Relaxed structures: Fm-3m Au(100) on I41/amd Mg2NF(001)

2 cells of Au(100) on 1 of Mg2NF(001), with [010] along [100]; the film is strained by +1.1% and +1.1% in the plane and −1.9% along its normal. The learned potential PET-MAD placed the film on the substrate, for up to three pairs of terminations. DFT then relaxed up to 6 Å on each side of the interface, with the rest of the substrate held and the rest of the film rigid, and the same atoms of each slab alone.

The interface (Au12F8Mg16N8), relaxed in r2SCAN+rVV10:
44
Lattice="4.1561 0 0 0 4.1561 0 0 0 44.8" pbc="T T F"
Mg 2.074 2.078 7.261
F 4.154 2.078 7.323
N 2.074 0 7.592
Mg 4.153 4.154 7.85
Mg 2.076 4.155 9.688
N 4.155 0 10.065
F 2.077 2.076 10.121
Mg 4.154 2.077 10.454
Mg 0 0 12.196
F 2.078 0 12.564
N 0 2.078 12.564
Mg 2.078 2.078 12.933
Mg 0 2.078 14.692
F 0 0 15.061
N 2.078 2.078 15.061
Mg 2.078 0 15.43
Mg 2.078 2.078 17.189
N 2.078 0 17.558
F 0 2.078 17.558
Mg 0 0 17.927
Mg 2.078 0 19.686
N 0 0 20.054
F 2.078 2.078 20.054
Mg 0 2.078 20.423
Mg 0.001 0 22.219
N 0.001 2.079 22.526
F 2.079 0.001 22.571
Mg 2.079 2.079 22.845
F 0.001 0.001 24.672
Mg 0.002 2.079 24.672
N 2.08 2.079 24.995
Mg 2.08 0.002 25.369
Au 2.092 2.083 27.384
Au 0.013 0.005 27.628
Au 2.091 0.005 29.54
Au 0.012 2.084 29.556
Au 2.091 2.084 31.532
Au 0.013 0.006 31.554
Au 2.09 0.006 33.55
Au 0.012 2.084 33.55
Au 0.008 0 35.578
Au 2.086 2.078 35.578
Au 2.087 0 37.57
Au 0.009 2.078 37.57

The strained slab of Fm-3m Au(100) alone (Au12), relaxed in r2SCAN+rVV10:
12
Lattice="4.1561 0 0 0 4.1561 0 0 0 24" pbc="T T F"
Au 0.021 0.006 7.01
Au 2.1 2.085 7.01
Au 2.097 0.007 9.004
Au 0.02 2.084 9.005
Au 0.017 0.007 11.002
Au 2.096 2.086 11.002
Au 2.094 0.007 13.007
Au 0.016 2.086 13.007
Au 0.012 0.002 15.035
Au 2.09 2.08 15.035
Au 2.091 0.002 17.027
Au 0.013 2.08 17.027
